Relaxed crystal structures

Na2Ti2Sb2O (I4/mmm), relaxed in PBE:
{"group": "I4/mmm", "cell": {"a": 4.147, "c": 16.838}, "sites": [["Na", "4e", 0, 0, 0.1832], ["Ti", "4c", 0, 0.5, 0], ["Sb", "4e", 0, 0, 0.3794], ["O", "2a", 0, 0, 0]]}

NaTiO2 (R-3m), relaxed in PBE:
{"group": "R-3m", "cell": {"a": 2.995, "c": 16.617}, "sites": [["Na", "3a", 0, 0, 0], ["Ti", "3b", 0, 0, 0.5], ["O", "6c", 0, 0, 0.2361]]}

Ti13Sb3 (Fm-3), relaxed in PBE:
{"group": "Fm-3", "cell": {"a": 10.453}, "sites": [["Ti", "4a", 0, 0, 0], ["Sb", "4b", 0.5, 0.5, 0.5], ["Sb", "8c", 0.25, 0.25, 0.25], ["Ti", "48h", 0, 0.2381, 0.1237]]}

Ti7Sb (Pm-3), relaxed in PBE:
{"group": "Pm-3", "cell": {"a": 5.213}, "sites": [["Ti", "1a", 0, 0, 0], ["Sb", "1b", 0.5, 0.5, 0.5], ["Ti", "6f", 0.2414, 0, 0.5]]}
